Relaxed surfaces of Mg8SrHg3S12 (P1)

Miller indices refer to the conventional cell with roughly a = 7.0 Å, b = 7.0 Å, c = 12.8 Å, alpha = 100.5°, beta = 100.5°, gamma = 109.6°. A slab's termination, or an adsorbate's site, needn't be the most stable one. Unless it was free, the lattice is the bulk crystal's, which may come from another functional.

A (001) slab (3 Hg, 8 Mg, 12 S and 1 Sr atoms), relaxed in r2SCAN with the first 8 atoms held:
24
Lattice="7.0318 0 0 2.33 6.6945 0 0 0 26.0031" pbc="T T F"
S 2.136 4.194 11.938
S 4.582 0.56 12.005
Sr 4.856 3.387 12.011
Mg 9.273 6.624 12.025
S 1.112 0.76 14.044
Mg 3.483 0.057 14.147
Hg 1.179 3.352 14.195
S 5.858 4.353 14.462
S 4.526 0.928 7.833
S 2.328 4.074 7.779
Mg 4.525 3.273 8.088
Hg 8.923 6.413 8.331
S 6.01 4.333 9.58
Mg 3.456 0.062 9.846
Mg 1.194 3.32 9.802
S 1.129 0.864 10.076
Mg 6.985 0.105 16.147
S 4.693 0.986 16.065
S 2.419 4.33 16.246
Mg 4.691 3.407 16.399
Hg 5.468 6.463 17.746
Mg 7.945 3.29 17.791
S 1.02 0.952 18.156
S 5.825 4.146 18.427
